Relaxed structures: P-421m BaS3(100) on Fm-3m RbBr(100)

5 cells of BaS3(100) on 6 of RbBr(100), with [010] along [001]; the film is strained by −0.2% and −1.2% in the plane and +0.6% along its normal. The learned potential PET-MAD placed the film on the substrate, for up to three pairs of terminations. DFT then relaxed up to 6 Å on each side of the interface, with the rest of the substrate held and the rest of the film rigid, and the same atoms of each slab alone.

The interface (30 Ba, 36 Br, 36 Rb and 90 S atoms), relaxed in r2SCAN+rVV10:
192
Lattice="4.8483 4.8483 0 -14.5449 14.5449 0 0 0 53.76" pbc="T T F"
Rb -2.424 2.425 7.043
Rb 2.424 2.425 7.043
Br -0.001 4.847 7.042
Br 4.847 4.847 7.042
Rb -7.272 7.273 7.043
Rb -2.424 7.273 7.043
Br -4.849 9.696 7.042
Br -0.001 9.696 7.042
Rb -12.121 12.121 7.043
Rb -7.272 12.121 7.043
Br -9.698 14.544 7.042
Br -4.849 14.544 7.042
Rb 0.011 0.009 10.457
Br 2.419 2.424 10.465
Rb -4.837 4.857 10.457
Rb 0.011 4.857 10.457
Br -2.429 7.272 10.465
Br 2.419 7.273 10.465
Rb -9.685 9.705 10.457
Rb -4.837 9.705 10.457
Br -7.277 12.121 10.465
Br -2.429 12.121 10.465
Rb -9.685 14.554 10.457
Br -7.277 16.969 10.465
Br 0 0 13.897
Rb -2.424 2.424 13.897
Rb 2.424 2.424 13.897
Br -4.848 4.848 13.897
Br 0 4.848 13.897
Rb -7.272 7.272 13.897
Rb -2.424 7.272 13.897
Br -9.697 9.697 13.897
Br -4.848 9.697 13.897
Rb -12.121 12.121 13.897
Rb -7.272 12.121 13.897
Br -9.697 14.545 13.897
Rb 0 0 17.325
Br -2.424 2.424 17.325
Br 2.424 2.424 17.325
Rb -4.848 4.848 17.325
Rb 0 4.848 17.325
Br -7.272 7.272 17.325
Br -2.424 7.272 17.325
Rb -9.697 9.697 17.325
Rb -4.848 9.697 17.325
Br -12.121 12.121 17.325
Br -7.272 12.121 17.325
Rb -9.697 14.545 17.325
Br -0.076 9.582 20.649
Rb -2.519 7.178 20.687
Rb -7.244 7.309 20.738
Br -4.806 9.728 20.738
Rb -7.35 12.047 20.708
Br -4.944 14.486 20.672
Br 4.729 4.737 20.8
Rb -12.227 16.853 20.78
Rb -2.371 2.469 20.855
Br 0.055 4.898 20.873
Rb -12.056 12.191 20.891
Br -9.631 14.62 20.915
Rb -0.351 9.446 23.918
Br -2.794 6.931 24.011
Br -7.501 11.76 24.029
Rb -5.043 14.218 23.97
Br 1.987 2.051 24.154
Rb 4.434 4.497 24.177
Br -7.143 7.384 24.198
Rb -4.772 9.713 24.155
Rb 0.007 5.009 24.366
Rb -9.465 14.633 24.48
Br -2.387 2.712 24.694
Br -11.769 12.215 24.679
S 2.157 5.174 26.892
S -0.936 8.332 26.919
S -6.702 14.084 26.875
S -3.793 11.104 26.959
S -9.738 17.01 26.955
S -0.976 6.56 27.968
S -6.776 12.366 28.028
Ba -2.882 3.351 28.059
S -3.931 9.433 28.149
Ba -11.649 12.152 28.095
S -9.751 15.288 28.074
S 1.997 3.534 28.156
Ba -5.796 6.361 28.283
Ba -8.728 9.235 28.314
Ba 0.063 0.551 28.379
S -2.641 6.373 29.237
S -8.488 12.282 29.248
S 0.223 3.566 29.286
S -5.646 9.347 29.369
S -11.41 15.098 29.354
S -0.378 8.926 30.342
S -6.232 14.788 30.344
S 2.498 6.054 30.351
S -3.32 11.829 30.388
S -9.11 17.627 30.378
Ba -0.461 5.857 31.543
Ba -3.363 8.759 31.544
S -2.268 2.87 31.597
Ba 2.447 2.961 31.555
S -5.175 5.731 31.598
S -8.098 8.651 31.623
S -10.997 11.595 31.6
Ba -6.294 11.691 31.559
S -13.911 14.444 31.618
Ba -9.181 14.578 31.563
S -0.596 2.917 32.82
S -3.505 5.826 32.82
S -6.414 8.735 32.82
S -9.323 11.644 32.82
S -12.232 14.553 32.82
S 1.935 5.224 33.814
S -0.974 8.133 33.814
S -3.883 11.041 33.814
S -6.792 13.95 33.814
S -9.701 16.86 33.814
Ba 0.044 0.547 35.045
Ba -2.865 3.456 35.045
Ba -5.774 6.365 35.045
Ba -8.683 9.274 35.045
Ba -11.592 12.183 35.045
S 1.874 3.566 35.059
S -1.035 6.475 35.059
S -3.944 9.384 35.059
S -6.853 12.293 35.059
S -9.762 15.202 35.059
S 0.186 3.506 36.274
S -2.723 6.415 36.274
S -5.632 9.324 36.274
S -8.541 12.233 36.274
S -11.45 15.142 36.274
S 2.505 6.048 37.267
S -0.404 8.957 37.267
S -3.313 11.866 37.267
S -6.222 14.775 37.267
S -9.131 17.684 37.267
S -2.283 2.859 38.511
Ba 2.458 2.969 38.497
S -5.192 5.769 38.511
Ba -0.451 5.878 38.497
S -8.101 8.677 38.511
Ba -3.36 8.787 38.497
S -11.01 11.586 38.511
Ba -6.269 11.696 38.497
S -13.919 14.495 38.511
Ba -9.178 14.605 38.497
S -0.596 2.917 39.727
S -3.505 5.826 39.727
S -6.414 8.735 39.727
S -9.323 11.644 39.727
S -12.232 14.553 39.727
S 1.935 5.224 40.721
S -0.974 8.133 40.721
S -3.883 11.041 40.721
S -6.792 13.95 40.721
S -9.701 16.86 40.721
S 1.852 3.54 41.921
S -1.057 6.449 41.921
S -3.966 9.358 41.921
S -6.875 12.267 41.921
S -9.784 15.176 41.921
Ba 0.029 0.493 41.977
Ba -2.88 3.402 41.977
Ba -5.789 6.311 41.977
Ba -8.698 9.22 41.977
Ba -11.607 12.129 41.977
S 0.18 3.467 43.155
S -2.729 6.376 43.155
S -5.638 9.285 43.155
S -8.547 12.194 43.155
S -11.456 15.103 43.155
S 2.588 6.066 44.298
S -0.321 8.975 44.298
S -3.23 11.884 44.298
S -6.139 14.793 44.298
S -9.048 17.702 44.298
Ba 2.438 2.909 45.238
Ba -0.471 5.818 45.238
Ba -3.38 8.727 45.238
Ba -6.289 11.636 45.238
Ba -9.198 14.545 45.238
S -2.142 2.918 45.556
S -5.051 5.827 45.556
S -7.96 8.736 45.556
S -10.869 11.646 45.556
S -13.778 14.554 45.556
S -0.444 3.034 46.708
S -3.353 5.943 46.708
S -6.262 8.852 46.708
S -9.171 11.761 46.708
S -12.08 14.669 46.708

The strained slab of P-421m BaS3(100) alone (30 Ba and 90 S atoms), relaxed in r2SCAN+rVV10:
120
Lattice="4.8483 4.8483 0 -14.5449 14.5449 0 0 0 33.6" pbc="T T F"
S 2.059 5.377 6.873
S -0.849 8.286 6.872
S -3.758 11.195 6.872
S -6.667 14.103 6.873
S -9.576 17.012 6.873
S 1.969 3.683 8.041
S -0.94 6.593 8.041
S -3.85 9.502 8.041
S -6.758 12.41 8.041
S -9.667 15.319 8.041
Ba -0.006 0.505 8.33
Ba -2.915 3.414 8.331
Ba -5.824 6.323 8.33
Ba -8.733 9.232 8.33
Ba -11.643 12.141 8.331
S 0.253 3.564 9.282
S -2.656 6.473 9.283
S -5.565 9.382 9.283
S -8.474 12.291 9.282
S -11.383 15.2 9.282
S 2.503 6.015 10.415
S -0.406 8.924 10.415
S -3.315 11.833 10.415
S -6.224 14.742 10.415
S -9.133 17.651 10.415
Ba 2.437 2.944 11.572
Ba -0.472 5.853 11.572
Ba -3.381 8.762 11.572
Ba -6.29 11.671 11.572
Ba -9.199 14.58 11.572
S -2.273 2.836 11.651
S -5.182 5.745 11.651
S -8.091 8.654 11.651
S -11 11.563 11.651
S -13.909 14.472 11.651
S -0.59 2.916 12.851
S -3.499 5.825 12.851
S -6.408 8.734 12.851
S -9.317 11.643 12.851
S -12.226 14.552 12.851
S 1.941 5.222 13.845
S -0.968 8.131 13.845
S -3.877 11.04 13.845
S -6.786 13.949 13.845
S -9.695 16.858 13.845
Ba 0.05 0.546 15.076
Ba -2.859 3.455 15.076
S 1.88 3.565 15.091
Ba -5.768 6.364 15.076
S -1.029 6.474 15.091
Ba -8.677 9.273 15.076
S -3.938 9.383 15.091
Ba -11.586 12.181 15.076
S -6.847 12.292 15.091
S -9.756 15.201 15.091
S 0.192 3.505 16.305
S -2.717 6.414 16.305
S -5.626 9.323 16.305
S -8.535 12.232 16.305
S -11.444 15.14 16.305
S 2.511 6.047 17.298
S -0.398 8.956 17.298
S -3.307 11.865 17.298
S -6.216 14.774 17.298
S -9.125 17.683 17.298
S -2.277 2.858 18.542
Ba 2.464 2.968 18.528
S -5.186 5.767 18.542
Ba -0.445 5.877 18.528
S -8.095 8.676 18.542
Ba -3.354 8.786 18.528
S -11.004 11.585 18.542
Ba -6.263 11.695 18.528
S -13.913 14.494 18.542
Ba -9.172 14.604 18.528
S -0.59 2.916 19.759
S -3.499 5.825 19.759
S -6.408 8.734 19.759
S -9.317 11.643 19.759
S -12.226 14.552 19.759
S 1.941 5.222 20.753
S -0.968 8.131 20.753
S -3.877 11.04 20.753
S -6.786 13.949 20.753
S -9.695 16.858 20.753
Ba 0.035 0.492 22.008
Ba -2.874 3.401 22.008
S 1.858 3.539 21.953
Ba -5.783 6.31 22.008
S -1.051 6.448 21.953
Ba -8.692 9.219 22.008
S -3.96 9.357 21.953
Ba -11.601 12.128 22.008
S -6.869 12.266 21.953
S -9.778 15.175 21.953
S 0.186 3.466 23.186
S -2.723 6.375 23.186
S -5.632 9.284 23.186
S -8.541 12.193 23.186
S -11.45 15.102 23.186
S 2.594 6.065 24.329
S -0.315 8.974 24.329
S -3.224 11.883 24.329
S -6.133 14.792 24.329
S -9.042 17.701 24.329
Ba 2.444 2.908 25.269
Ba -0.465 5.817 25.269
Ba -3.374 8.726 25.269
Ba -6.283 11.635 25.269
Ba -9.192 14.544 25.269
S -2.136 2.917 25.588
S -5.045 5.826 25.588
S -7.954 8.735 25.588
S -10.863 11.644 25.588
S -13.772 14.553 25.588
S -0.438 3.032 26.739
S -3.347 5.941 26.739
S -6.256 8.85 26.739
S -9.165 11.759 26.739
S -12.074 14.668 26.739
